Relaxed structures from a DFT study of the etch step (*N)2SiF2 + COF2(g) → (*N)SiF3 + *N(COF) (COF2 breaking the Si-N back bond; once the site has reacted with 1 HF) on amorphous Si3N4 with 4.3 F and 4.3 NH per nm²

They can include metastable forms, forms that only their symmetry keeps from distorting, and reference structures, such as a clean host or a free molecule. Many lattices were held, and may come from another functional. Learned potentials proposed many of the starting structures, and made any amorphous part.

A slab (1 C, 8 F, 19 H, 41 N, 1 O and 31 Si atoms), relaxed in r2SCAN+rVV10 with the first 39 atoms held:
101
Lattice="10.7284 0 0 0.5929 10.8538 0 0 0 25" pbc="T T F"
H 2.188 4.547 6
H 5.754 2.33 6.18
H 10.494 4.261 6.169
H 3.997 7.335 6.398
H 6.981 8.052 6.418
H 3.483 2.948 6.589
H 6.258 10.457 6.727
H 5.228 4.859 6.786
Si 1.007 4.577 6.898
H 1.956 8.568 7.009
H 10.335 1.802 7.179
N 3.734 6.919 7.282
Si 5.192 1.868 7.478
N 3.711 2.662 7.536
N 8.811 6.255 7.483
H 2.967 10.382 7.474
N 5.474 0.144 7.553
H 8.732 0.884 7.606
H 11.187 8.916 7.608
N 0.959 6.191 7.706
Si 7.428 7.49 7.714
N 8.138 0.096 7.828
Si 4.791 5.75 7.882
Si 2.231 7.385 7.867
N 10.335 8.554 8.019
N 1.193 3.546 8.275
Si 10.277 6.88 8.401
N 3.258 10.443 8.433
Si 10.619 2.415 8.501
N 6.178 6.616 8.522
Si 6.697 0.455 8.707
N 6.376 2.136 8.839
Si 2.889 3.427 8.774
Si 9.291 9.658 8.783
Si 8.696 4.95 8.914
N 7.897 8.588 8.904
N 9.094 3.269 8.985
N 3.942 4.813 9.137
N 2.371 7.853 9.543
N 0.529 1.141 9.591
Si 3.491 9.257 9.637
Si 2.247 0.792 9.662
Si 7.47 3.045 9.802
N 9.79 5.969 9.778
N 7.27 4.739 9.856
N 4.993 8.626 9.985
N 3.009 2.3 10.071
Si 6.662 8.905 10.056
Si 6.452 6.192 10.194
N 9.675 10.428 10.322
N 7.121 10.533 10.343
Si 3.949 5.085 10.82
Si 10.5 0.285 10.93
N 3.417 10.552 10.873
N 7.146 7.532 11.026
Si 1.971 7.071 11.085
N 5.046 6.271 11.223
N 2.311 5.349 11.255
N 7.697 2.526 11.418
Si 10.03 5.8 11.434
Si 8.44 10.325 11.532
N 4.701 3.787 11.597
Si 4.709 7.905 11.583
Si 3.66 2.476 11.677
N 10.494 4.131 11.746
N 11.104 7.123 11.676
N 0.998 9.805 11.796
N 3.06 7.962 12.119
N 4.754 1.259 12.193
N 10.191 1.416 12.176
Si 9.318 2.866 12.184
Si 4.551 10.608 12.201
Si 1.394 4.313 12.314
N 8.967 8.872 12.432
N 5.507 9.185 12.434
Si 6.452 1.772 12.488
H 5.065 4.098 12.494
N 8.75 6.03 12.544
Si 7.938 7.505 12.507
Si 10.659 8.593 12.487
N 2.346 2.931 12.786
N 7.363 0.405 12.881
Si 2.191 9.278 12.927
H 10.359 1.046 13.106
H 8.756 5.458 13.38
H 5.722 9.096 13.427
N 3.392 10.371 13.554
F 6.276 2.784 13.704
F 8.945 3.194 13.702
F 1.193 5.141 13.673
F 7.036 7.507 13.826
H 7.914 10.775 13.768
N 0.917 8.676 13.92
Si 2.351 2.568 14.458
H 1.013 7.934 14.601
F 1.114 1.666 14.831
C 3.947 10.135 14.786
F 3.686 1.846 14.854
O 5.106 10.152 15.087
F 2.298 3.794 15.435
F 3.012 9.849 15.714

A slab (1 C, 8 F, 19 H, 41 N, 1 O and 31 Si atoms), relaxed in r2SCAN+rVV10 with the first 39 atoms held:
101
Lattice="10.7284 0 0 0.5929 10.8538 0 0 0 25" pbc="T T F"
H 2.188 4.547 6
H 5.754 2.33 6.18
H 10.494 4.26 6.169
H 3.997 7.335 6.398
H 6.981 8.052 6.418
H 3.483 2.948 6.589
H 6.258 10.457 6.727
H 5.228 4.858 6.786
Si 1.007 4.578 6.898
H 1.956 8.568 7.009
H 10.335 1.802 7.178
N 3.734 6.919 7.282
Si 5.192 1.868 7.478
N 3.711 2.662 7.536
N 8.811 6.255 7.483
H 2.967 10.382 7.474
N 5.474 0.144 7.553
H 8.732 0.884 7.606
H 11.187 8.916 7.608
N 0.959 6.191 7.706
Si 7.428 7.49 7.714
N 8.138 0.096 7.828
Si 4.791 5.75 7.882
Si 2.231 7.385 7.867
N 10.335 8.554 8.019
N 1.193 3.546 8.276
Si 10.277 6.88 8.401
N 3.258 10.443 8.433
Si 10.619 2.415 8.501
N 6.178 6.616 8.522
Si 6.696 0.455 8.708
N 6.376 2.136 8.84
Si 2.89 3.427 8.774
Si 9.291 9.658 8.783
Si 8.696 4.95 8.914
N 7.897 8.588 8.904
N 9.094 3.269 8.985
N 3.942 4.813 9.137
N 2.371 7.853 9.543
N 0.532 1.148 9.594
Si 3.49 9.26 9.642
Si 2.247 0.787 9.657
Si 7.468 3.047 9.805
N 9.79 5.972 9.784
N 7.271 4.743 9.86
N 3.034 2.286 10.044
N 4.993 8.634 9.998
Si 6.66 8.913 10.052
Si 6.447 6.198 10.199
N 9.677 10.432 10.316
N 7.127 10.534 10.344
Si 3.946 5.084 10.823
Si 10.502 0.283 10.929
N 3.412 10.553 10.868
N 7.126 7.549 11.04
Si 1.97 7.066 11.09
N 5.04 6.274 11.225
N 2.303 5.335 11.255
N 7.692 2.524 11.422
Si 10.017 5.807 11.443
Si 8.448 10.324 11.529
Si 3.708 2.45 11.625
N 4.705 3.789 11.601
Si 4.707 7.911 11.594
N 11.109 7.109 11.709
N 10.474 4.146 11.781
N 0.992 9.797 11.786
N 3.057 7.962 12.115
N 4.766 1.239 12.184
N 10.182 1.414 12.174
Si 9.306 2.861 12.2
Si 4.491 10.62 12.249
Si 1.379 4.295 12.307
N 8.975 8.871 12.43
Si 6.454 1.758 12.495
H 5.058 4.079 12.51
N 8.731 6.036 12.547
Si 7.934 7.518 12.514
Si 10.669 8.595 12.498
N 5.464 9.198 12.482
N 2.306 2.84 12.651
N 7.373 0.396 12.883
Si 2.204 9.295 12.916
H 10.367 1.047 13.102
H 8.726 5.455 13.376
H 5.682 9.048 13.463
N 3.311 10.448 13.553
F 6.277 2.764 13.712
F 8.922 3.181 13.714
F 1.349 5.028 13.73
F 7.042 7.535 13.842
H 7.952 10.774 13.774
N 0.933 8.691 13.929
C 2.351 2.499 13.979
F 1.108 2.503 14.525
O 3.296 2.201 14.643
H 1.052 7.93 14.585
Si 3.75 10.318 15.188
F 5.262 10.735 15.362
F 3.695 8.786 15.594
F 2.224 0.188 16.21
